Relaxed structures from a DFT study of atomic Cl adsorbed on Si-terminated tetragonal MoSi2(112) precovered with 9.7 F per nm²

They can include metastable forms and reference structures, such as a clean host or a free molecule. Learned potentials proposed many of the starting structures, and made any amorphous part.

A slab (F12Mo24Si60), relaxed in rev-vdW-DF2 with the first 48 atoms held:
96
Lattice="12.8556 0 0 -3.222 9.6417 0 0 0 25" pbc="T T F"
Si 3.178 3.18 6
Si 9.606 3.18 6
Si -0.039 6.394 6
Si 6.389 6.394 6
Si 3.172 9.608 6
Si 9.6 9.608 6
Si 5.609 2.397 6.673
Si 12.036 2.397 6.673
Si 2.392 5.611 6.673
Si 8.82 5.611 6.673
Si -0.825 8.825 6.673
Si 5.603 8.825 6.673
Mo 1.581 1.583 7.321
Mo 8.009 1.583 7.321
Mo 4.793 4.797 7.321
Mo 11.22 4.797 7.321
Mo 1.576 8.011 7.321
Mo 8.004 8.011 7.321
Si 3.982 0.769 7.968
Si 10.41 0.769 7.968
Si 0.765 3.983 7.968
Si 7.193 3.983 7.968
Si 3.977 7.197 7.968
Si 10.404 7.197 7.968
Si 3.196 3.199 8.641
Si 9.624 3.199 8.641
Si -0.02 6.413 8.641
Si 6.407 6.413 8.641
Si 3.191 9.627 8.641
Si 9.619 9.627 8.641
Mo 5.597 2.385 9.289
Mo 12.024 2.385 9.289
Mo 2.38 5.599 9.289
Mo 8.808 5.599 9.289
Mo -0.836 8.813 9.289
Mo 5.591 8.813 9.289
Si 1.57 1.571 9.937
Si 7.997 1.571 9.937
Si 4.781 4.785 9.937
Si 11.209 4.785 9.937
Si 1.564 7.999 9.937
Si 7.992 7.999 9.937
Si 4 0.787 10.609
Si 10.428 0.787 10.609
Si 0.784 4.001 10.609
Si 7.212 4.001 10.609
Si 3.995 7.215 10.609
Si 10.423 7.215 10.609
Mo 9.592 3.174 11.194
Mo 6.385 6.404 11.219
Mo 9.601 9.59 11.193
Mo 3.197 3.189 11.258
Mo -0.013 6.42 11.286
Mo 3.192 9.632 11.251
Si 5.625 2.396 11.874
Si 12.05 2.384 11.939
Si 2.377 5.612 11.88
Si 5.622 8.842 11.864
Si 8.808 5.612 11.954
Si -0.836 8.833 11.977
Si 1.624 8.062 12.576
Si 1.559 1.558 12.734
Si 11.133 4.694 12.693
Si 4.795 4.786 12.742
Si 8.001 8.01 12.734
Si 8.021 1.586 12.763
Mo 4.058 0.831 13.15
Mo 4.005 7.226 13.123
Mo 10.449 0.81 13.155
Mo 0.831 4.016 13.164
Mo 7.216 4.026 13.175
Mo -2.397 7.252 13.213
Si 12.849 0.003 13.728
Si 3.206 3.136 13.809
Si 9.619 3.199 13.787
Si -0.194 6.14 13.802
Si 6.357 6.435 13.762
Si 3.165 9.553 13.83
Si 5.754 2.453 14.49
Si 2.712 5.469 14.453
Si 5.717 8.885 14.477
F 3.009 0.071 15.096
F -0.213 2.99 15.086
F 9.374 6.166 15.107
Si -1.112 8.306 15.102
Si 11.529 1.737 15.322
Si 8.105 5.074 15.346
F 0.311 7.356 15.415
F 5.635 2.337 16.097
F 2.591 5.478 16.062
F 5.632 8.805 16.084
F 12.439 0.752 16.248
F 7.12 6.013 16.245
F 10.595 2.351 16.468
F 8.68 4.135 16.506
F -1.737 8.293 16.56

A slab (F12Mo24Si60), relaxed in rev-vdW-DF2 with the first 48 atoms held:
96
Lattice="12.8556 0 0 -3.222 9.6417 0 0 0 25" pbc="T T F"
Si 3.178 3.18 6
Si 9.606 3.18 6
Si -0.039 6.394 6
Si 6.389 6.394 6
Si 3.172 9.608 6
Si 9.6 9.608 6
Si 5.609 2.397 6.673
Si 12.036 2.397 6.673
Si 2.392 5.611 6.673
Si 8.82 5.611 6.673
Si -0.825 8.825 6.673
Si 5.603 8.825 6.673
Mo 1.581 1.583 7.321
Mo 8.009 1.583 7.321
Mo 4.793 4.797 7.321
Mo 11.22 4.797 7.321
Mo 1.576 8.011 7.321
Mo 8.004 8.011 7.321
Si 3.982 0.769 7.968
Si 10.41 0.769 7.968
Si 0.765 3.983 7.968
Si 7.193 3.983 7.968
Si 3.977 7.197 7.968
Si 10.404 7.197 7.968
Si 3.196 3.199 8.641
Si 9.624 3.199 8.641
Si -0.02 6.413 8.641
Si 6.407 6.413 8.641
Si 3.191 9.627 8.641
Si 9.619 9.627 8.641
Mo 5.597 2.385 9.289
Mo 12.024 2.385 9.289
Mo 2.38 5.599 9.289
Mo 8.808 5.599 9.289
Mo -0.836 8.813 9.289
Mo 5.591 8.813 9.289
Si 1.57 1.571 9.937
Si 7.997 1.571 9.937
Si 4.781 4.785 9.937
Si 11.209 4.785 9.937
Si 1.564 7.999 9.937
Si 7.992 7.999 9.937
Si 4 0.787 10.609
Si 10.428 0.787 10.609
Si 0.784 4.001 10.609
Si 7.212 4.001 10.609
Si 3.995 7.215 10.609
Si 10.423 7.215 10.609
Mo 3.199 3.191 11.249
Mo 9.602 3.172 11.234
Mo 6.379 6.396 11.222
Mo -0.02 6.411 11.291
Mo 3.177 9.628 11.25
Mo 9.63 9.615 11.299
Si 5.62 2.393 11.873
Si 2.376 5.613 11.88
Si 5.588 8.823 11.852
Si 12.039 2.368 11.969
Si 8.79 5.608 11.951
Si -0.84 8.819 12.016
Si 1.638 1.628 12.524
Si 11.166 4.73 12.597
Si 1.619 8.055 12.575
Si 4.78 4.781 12.745
Si 7.937 7.94 12.675
Si 7.994 1.568 12.764
Mo 10.413 0.768 13.129
Mo 0.833 4.012 13.148
Mo 3.987 7.211 13.122
Mo 4.048 0.829 13.151
Mo 7.197 4.019 13.184
Mo -2.408 7.245 13.234
Si 3.186 3.117 13.817
Si 9.553 3.283 13.772
Si -0.197 6.119 13.806
Si 6.339 6.414 13.79
Si 3.162 9.544 13.836
Si 9.387 9.463 13.878
Si 5.729 2.446 14.494
Si 2.731 5.44 14.457
Si 5.69 8.848 14.474
Si 11.246 2.099 14.981
F -0.261 3.095 15.041
F 3.064 0.009 15.096
F 0.517 0.609 15.147
F 9.334 6.132 15.145
Si -1.071 8.255 15.12
Si 8.096 5.002 15.377
F 0.347 7.29 15.405
F 5.622 2.332 16.103
F 2.601 5.446 16.066
F 5.628 8.79 16.084
F 7.117 5.843 16.359
F 10.997 1.923 16.541
F 8.775 4.022 16.465
F -1.659 8.209 16.595

A slab (F12Mo24Si60), relaxed in rev-vdW-DF2 with the first 48 atoms held:
96
Lattice="12.8556 0 0 -3.222 9.6417 0 0 0 25" pbc="T T F"
Si 3.178 3.18 6
Si 9.606 3.18 6
Si -0.039 6.394 6
Si 6.389 6.394 6
Si 3.172 9.608 6
Si 9.6 9.608 6
Si 5.609 2.397 6.673
Si 12.036 2.397 6.673
Si 2.392 5.611 6.673
Si 8.82 5.611 6.673
Si -0.825 8.825 6.673
Si 5.603 8.825 6.673
Mo 1.581 1.583 7.321
Mo 8.009 1.583 7.321
Mo 4.793 4.797 7.321
Mo 11.22 4.797 7.321
Mo 1.576 8.011 7.321
Mo 8.004 8.011 7.321
Si 3.982 0.769 7.968
Si 10.41 0.769 7.968
Si 0.765 3.983 7.968
Si 7.193 3.983 7.968
Si 3.977 7.197 7.968
Si 10.404 7.197 7.968
Si 3.196 3.199 8.641
Si 9.624 3.199 8.641
Si -0.02 6.413 8.641
Si 6.407 6.413 8.641
Si 3.191 9.627 8.641
Si 9.619 9.627 8.641
Mo 5.597 2.385 9.289
Mo 12.024 2.385 9.289
Mo 2.38 5.599 9.289
Mo 8.808 5.599 9.289
Mo -0.836 8.813 9.289
Mo 5.591 8.813 9.289
Si 1.57 1.571 9.937
Si 7.997 1.571 9.937
Si 4.781 4.785 9.937
Si 11.209 4.785 9.937
Si 1.564 7.999 9.937
Si 7.992 7.999 9.937
Si 4 0.787 10.609
Si 10.428 0.787 10.609
Si 0.784 4.001 10.609
Si 7.212 4.001 10.609
Si 3.995 7.215 10.609
Si 10.423 7.215 10.609
Mo 3.201 3.2 11.249
Mo 9.605 3.177 11.23
Mo -0.033 6.393 11.226
Mo 6.387 6.398 11.218
Mo 3.172 9.623 11.261
Mo 9.625 9.62 11.279
Si 5.614 2.391 11.879
Si 2.386 5.62 11.853
Si 5.595 8.826 11.851
Si 12.034 2.384 11.961
Si 8.812 5.611 11.964
Si -0.847 8.815 12.009
Si 1.648 1.637 12.517
Si 11.219 4.794 12.654
Si 7.952 7.947 12.672
Si 1.568 8.008 12.717
Si 8.004 1.582 12.76
Si 4.775 4.792 12.756
Mo 10.424 0.775 13.129
Mo 0.824 4.019 13.141
Mo 3.993 7.213 13.115
Mo 4.037 0.819 13.165
Mo 7.198 4.021 13.179
Mo -2.396 7.253 13.245
Si -0.021 6.296 13.744
Si 3.153 3.144 13.821
Si 9.572 3.314 13.759
Si 6.344 6.419 13.785
Si 3.173 9.57 13.835
Si 9.427 9.479 13.862
Si 2.562 5.582 14.448
Si 5.674 2.491 14.491
Si 5.684 8.862 14.472
F 0.623 0.799 14.952
Si 11.271 2.114 14.97
F -0.275 3.171 15.011
F -0.145 9.5 15.114
F 9.326 6.115 15.166
Si -1.142 8.17 15.347
Si 8.088 4.987 15.386
F 5.577 2.397 16.101
F 2.486 5.55 16.058
F -0.071 7.22 16.137
F 5.63 8.8 16.081
F 7.099 5.821 16.362
F 11.06 1.936 16.534
F 8.757 3.993 16.466
F -2.086 8.533 16.585

A slab (F12Mo24Si60), relaxed in rev-vdW-DF2 with the first 48 atoms held:
96
Lattice="12.8556 0 0 -3.222 9.6417 0 0 0 25" pbc="T T F"
Si 3.178 3.18 6
Si 9.606 3.18 6
Si -0.039 6.394 6
Si 6.389 6.394 6
Si 3.172 9.608 6
Si 9.6 9.608 6
Si 5.609 2.397 6.673
Si 12.036 2.397 6.673
Si 2.392 5.611 6.673
Si 8.82 5.611 6.673
Si -0.825 8.825 6.673
Si 5.603 8.825 6.673
Mo 1.581 1.583 7.321
Mo 8.009 1.583 7.321
Mo 4.793 4.797 7.321
Mo 11.22 4.797 7.321
Mo 1.576 8.011 7.321
Mo 8.004 8.011 7.321
Si 3.982 0.769 7.968
Si 10.41 0.769 7.968
Si 0.765 3.983 7.968
Si 7.193 3.983 7.968
Si 3.977 7.197 7.968
Si 10.404 7.197 7.968
Si 3.196 3.199 8.641
Si 9.624 3.199 8.641
Si -0.02 6.413 8.641
Si 6.407 6.413 8.641
Si 3.191 9.627 8.641
Si 9.619 9.627 8.641
Mo 5.597 2.385 9.289
Mo 12.024 2.385 9.289
Mo 2.38 5.599 9.289
Mo 8.808 5.599 9.289
Mo -0.836 8.813 9.289
Mo 5.591 8.813 9.289
Si 1.57 1.571 9.937
Si 7.997 1.571 9.937
Si 4.781 4.785 9.937
Si 11.209 4.785 9.937
Si 1.564 7.999 9.937
Si 7.992 7.999 9.937
Si 4 0.787 10.609
Si 10.428 0.787 10.609
Si 0.784 4.001 10.609
Si 7.212 4.001 10.609
Si 3.995 7.215 10.609
Si 10.423 7.215 10.609
Mo 3.199 3.192 11.249
Mo 9.603 3.172 11.234
Mo 6.379 6.395 11.221
Mo -0.02 6.411 11.291
Mo 3.177 9.628 11.251
Mo 9.63 9.614 11.299
Si 5.62 2.393 11.873
Si 2.377 5.614 11.879
Si 5.591 8.821 11.852
Si 12.038 2.369 11.968
Si 8.79 5.608 11.951
Si -0.84 8.819 12.017
Si 1.638 1.627 12.524
Si 11.166 4.731 12.598
Si 1.62 8.055 12.574
Si 4.781 4.782 12.745
Si 7.936 7.939 12.68
Si 7.994 1.571 12.76
Mo 10.412 0.769 13.128
Mo 0.834 4.013 13.148
Mo 3.988 7.212 13.123
Mo 4.049 0.829 13.151
Mo 7.197 4.018 13.183
Mo -2.408 7.243 13.233
Si 3.185 3.117 13.816
Si 9.553 3.284 13.773
Si -0.196 6.12 13.807
Si 6.334 6.422 13.793
Si 3.158 9.552 13.834
Si 9.383 9.46 13.881
Si 5.718 2.459 14.495
Si 2.731 5.44 14.455
Si 5.646 8.893 14.475
Si 11.247 2.1 14.98
F -0.257 3.09 15.041
F 3.065 0.007 15.097
F 9.342 6.134 15.137
Si -1.073 8.256 15.116
F 0.513 0.598 15.156
Si 8.098 5.01 15.373
F 0.352 7.287 15.389
F 5.61 2.344 16.104
F 2.597 5.446 16.065
F 5.598 8.82 16.084
F 7.128 5.859 16.357
F 10.996 1.925 16.539
F 8.773 4.03 16.464
F -1.647 8.2 16.596

A slab (ClF12Mo24Si60), relaxed in rev-vdW-DF2 with the first 48 atoms held:
97
Lattice="12.8556 0 0 -3.222 9.6417 0 0 0 25" pbc="T T F"
Si 3.178 3.18 6
Si 9.606 3.18 6
Si -0.039 6.394 6
Si 6.389 6.394 6
Si 3.172 9.608 6
Si 9.6 9.608 6
Si 5.609 2.397 6.673
Si 12.036 2.397 6.673
Si 2.392 5.611 6.673
Si 8.82 5.611 6.673
Si -0.825 8.825 6.673
Si 5.603 8.825 6.673
Mo 1.581 1.583 7.321
Mo 8.009 1.583 7.321
Mo 4.793 4.797 7.321
Mo 11.22 4.797 7.321
Mo 1.576 8.011 7.321
Mo 8.004 8.011 7.321
Si 3.982 0.769 7.968
Si 10.41 0.769 7.968
Si 0.765 3.983 7.968
Si 7.193 3.983 7.968
Si 3.977 7.197 7.968
Si 10.404 7.197 7.968
Si 3.196 3.199 8.641
Si 9.624 3.199 8.641
Si -0.02 6.413 8.641
Si 6.407 6.413 8.641
Si 3.191 9.627 8.641
Si 9.619 9.627 8.641
Mo 5.597 2.385 9.289
Mo 12.024 2.385 9.289
Mo 2.38 5.599 9.289
Mo 8.808 5.599 9.289
Mo -0.836 8.813 9.289
Mo 5.591 8.813 9.289
Si 1.57 1.571 9.937
Si 7.997 1.571 9.937
Si 4.781 4.785 9.937
Si 11.209 4.785 9.937
Si 1.564 7.999 9.937
Si 7.992 7.999 9.937
Si 4 0.787 10.609
Si 10.428 0.787 10.609
Si 0.784 4.001 10.609
Si 7.212 4.001 10.609
Si 3.995 7.215 10.609
Si 10.423 7.215 10.609
Mo 3.202 3.197 11.243
Mo 9.605 3.168 11.214
Mo 6.386 6.399 11.225
Mo 9.604 9.6 11.223
Mo -0.025 6.416 11.287
Mo 3.18 9.63 11.255
Si 5.618 2.398 11.872
Si 2.379 5.618 11.883
Si 5.598 8.819 11.862
Si 12.064 2.325 11.991
Si 8.802 5.593 11.958
Si -0.892 8.839 12.043
Si 1.627 1.629 12.504
Si 7.989 7.982 12.543
Si 11.14 4.698 12.644
Si 1.607 8.061 12.574
Si 8.003 1.57 12.755
Si 4.792 4.789 12.762
Mo 4.034 0.845 13.149
Mo 0.849 4.017 13.148
Mo 3.989 7.22 13.123
Mo 10.421 0.777 13.174
Mo 7.211 4.004 13.175
Mo -2.425 7.257 13.277
Si 3.189 3.135 13.798
Si 9.603 3.199 13.777
Si -0.213 6.127 13.773
Si 6.362 6.437 13.785
Si 3.126 9.559 13.835
Si 5.731 2.461 14.496
Si 2.749 5.445 14.472
Si 5.533 8.997 14.488
Si 8.911 8.988 14.508
Si 11.599 1.889 15.037
F -0.189 3.183 15.035
F 2.898 0.147 15.06
F 9.405 6.018 15.147
Si -1.05 8.286 15.15
F 0.17 0.806 15.351
Si 8.14 4.921 15.376
F 0.406 7.498 15.463
F 8.408 8.435 15.935
F 5.596 2.361 16.103
F 5.458 8.902 16.094
F 8.818 3.899 16.426
F 7.174 5.741 16.378
F 11.081 1.97 16.537
Cl 2.691 5.384 16.544
F -1.658 8.301 16.621

A slab (ClF12Mo24Si60), relaxed in rev-vdW-DF2 with the first 48 atoms held:
97
Lattice="12.8556 0 0 -3.222 9.6417 0 0 0 25" pbc="T T F"
Si 3.178 3.18 6
Si 9.606 3.18 6
Si -0.039 6.394 6
Si 6.389 6.394 6
Si 3.172 9.608 6
Si 9.6 9.608 6
Si 5.609 2.397 6.673
Si 12.036 2.397 6.673
Si 2.392 5.611 6.673
Si 8.82 5.611 6.673
Si -0.825 8.825 6.673
Si 5.603 8.825 6.673
Mo 1.581 1.583 7.321
Mo 8.009 1.583 7.321
Mo 4.793 4.797 7.321
Mo 11.22 4.797 7.321
Mo 1.576 8.011 7.321
Mo 8.004 8.011 7.321
Si 3.982 0.769 7.968
Si 10.41 0.769 7.968
Si 0.765 3.983 7.968
Si 7.193 3.983 7.968
Si 3.977 7.197 7.968
Si 10.404 7.197 7.968
Si 3.196 3.199 8.641
Si 9.624 3.199 8.641
Si -0.02 6.413 8.641
Si 6.407 6.413 8.641
Si 3.191 9.627 8.641
Si 9.619 9.627 8.641
Mo 5.597 2.385 9.289
Mo 12.024 2.385 9.289
Mo 2.38 5.599 9.289
Mo 8.808 5.599 9.289
Mo -0.836 8.813 9.289
Mo 5.591 8.813 9.289
Si 1.57 1.571 9.937
Si 7.997 1.571 9.937
Si 4.781 4.785 9.937
Si 11.209 4.785 9.937
Si 1.564 7.999 9.937
Si 7.992 7.999 9.937
Si 4 0.787 10.609
Si 10.428 0.787 10.609
Si 0.784 4.001 10.609
Si 7.212 4.001 10.609
Si 3.995 7.215 10.609
Si 10.423 7.215 10.609
Mo 9.598 3.17 11.228
Mo -0.041 6.393 11.214
Mo 6.391 6.401 11.218
Mo 3.215 3.212 11.286
Mo 3.173 9.616 11.25
Mo 9.622 9.621 11.278
Si 5.599 2.395 11.905
Si 2.399 5.602 11.873
Si 5.594 8.83 11.857
Si 12.032 2.394 11.976
Si 8.816 5.603 11.969
Si -0.85 8.812 12.021
Si 1.627 1.621 12.495
Si 4.82 4.839 12.611
Si 11.227 4.787 12.652
Si 7.948 7.947 12.658
Si 1.533 8 12.736
Si 8.005 1.561 12.775
Mo 10.427 0.774 13.129
Mo 0.841 4.033 13.14
Mo 3.995 7.228 13.109
Mo 4.041 0.827 13.17
Mo 7.211 4.015 13.176
Mo -2.418 7.251 13.243
Si -0.077 6.354 13.732
Si 9.586 3.312 13.754
Si 6.315 6.37 13.794
Si 3.198 9.528 13.818
Si 3.021 3.021 13.949
Si 9.423 9.48 13.856
Si 2.253 5.926 14.448
Si 5.908 2.281 14.499
Si 5.775 8.778 14.488
F 0.633 0.82 14.92
Si 11.29 2.12 14.972
F -0.275 3.189 15.038
F 9.299 6.104 15.173
F -0.171 9.421 15.178
F 3.681 3.653 15.331
Si 8.084 4.949 15.395
Si -1.24 8.156 15.397
F 5.944 2.118 16.103
F 2.239 5.943 16.054
F -0.307 7.127 16.242
F 7.087 5.755 16.382
F 11.069 1.914 16.531
F 8.783 3.961 16.461
F -2.225 8.593 16.581
Cl 5.637 8.764 16.551

A slab (F12Mo24Si60), relaxed in rev-vdW-DF2 with the first 48 atoms held:
96
Lattice="12.8556 0 0 -3.222 9.6417 0 0 0 25" pbc="T T F"
Si 3.178 3.18 6
Si 9.606 3.18 6
Si -0.039 6.394 6
Si 6.389 6.394 6
Si 3.172 9.608 6
Si 9.6 9.608 6
Si 5.609 2.397 6.673
Si 12.036 2.397 6.673
Si 2.392 5.611 6.673
Si 8.82 5.611 6.673
Si -0.825 8.825 6.673
Si 5.603 8.825 6.673
Mo 1.581 1.583 7.321
Mo 8.009 1.583 7.321
Mo 4.793 4.797 7.321
Mo 11.22 4.797 7.321
Mo 1.576 8.011 7.321
Mo 8.004 8.011 7.321
Si 3.982 0.769 7.968
Si 10.41 0.769 7.968
Si 0.765 3.983 7.968
Si 7.193 3.983 7.968
Si 3.977 7.197 7.968
Si 10.404 7.197 7.968
Si 3.196 3.199 8.641
Si 9.624 3.199 8.641
Si -0.02 6.413 8.641
Si 6.407 6.413 8.641
Si 3.191 9.627 8.641
Si 9.619 9.627 8.641
Mo 5.597 2.385 9.289
Mo 12.024 2.385 9.289
Mo 2.38 5.599 9.289
Mo 8.808 5.599 9.289
Mo -0.836 8.813 9.289
Mo 5.591 8.813 9.289
Si 1.57 1.571 9.937
Si 7.997 1.571 9.937
Si 4.781 4.785 9.937
Si 11.209 4.785 9.937
Si 1.564 7.999 9.937
Si 7.992 7.999 9.937
Si 4 0.787 10.609
Si 10.428 0.787 10.609
Si 0.784 4.001 10.609
Si 7.212 4.001 10.609
Si 3.995 7.215 10.609
Si 10.423 7.215 10.609
Mo 9.605 3.17 11.214
Mo 6.375 6.399 11.221
Mo 9.605 9.598 11.226
Mo 3.2 3.198 11.253
Mo -0.022 6.415 11.287
Mo 3.181 9.624 11.256
Si 5.616 2.399 11.873
Si 2.373 5.625 11.863
Si 5.599 8.822 11.854
Si 12.061 2.323 11.982
Si 8.806 5.593 11.954
Si -0.894 8.836 12.041
Si 1.624 1.625 12.506
Si 11.132 4.694 12.649
Si 7.983 7.974 12.554
Si 1.604 8.067 12.574
Si 4.819 4.787 12.729
Si 8.008 1.571 12.758
Mo 0.85 4.013 13.15
Mo 4.035 0.838 13.15
Mo 10.421 0.778 13.176
Mo 7.215 4.007 13.174
Mo 3.996 7.239 13.152
Mo -2.424 7.257 13.279
Si 3.203 3.113 13.826
Si 9.604 3.2 13.784
Si -0.225 6.125 13.768
Si 6.398 6.451 13.783
Si 3.144 9.585 13.826
Si 2.757 5.436 14.293
Si 5.787 2.426 14.498
Si 5.563 8.992 14.492
Si 8.91 8.987 14.513
Si 11.595 1.885 15.04
F -0.197 3.181 15.041
F 2.904 0.132 15.061
F 9.406 6.017 15.158
Si -1.047 8.273 15.159
F 0.168 0.808 15.361
Si 8.14 4.922 15.378
F 0.403 7.481 15.49
F 8.41 8.437 15.944
F 5.644 2.324 16.105
F 5.463 8.902 16.097
F 8.812 3.9 16.434
F 7.166 5.735 16.379
F 11.075 1.968 16.54
F -1.661 8.301 16.629
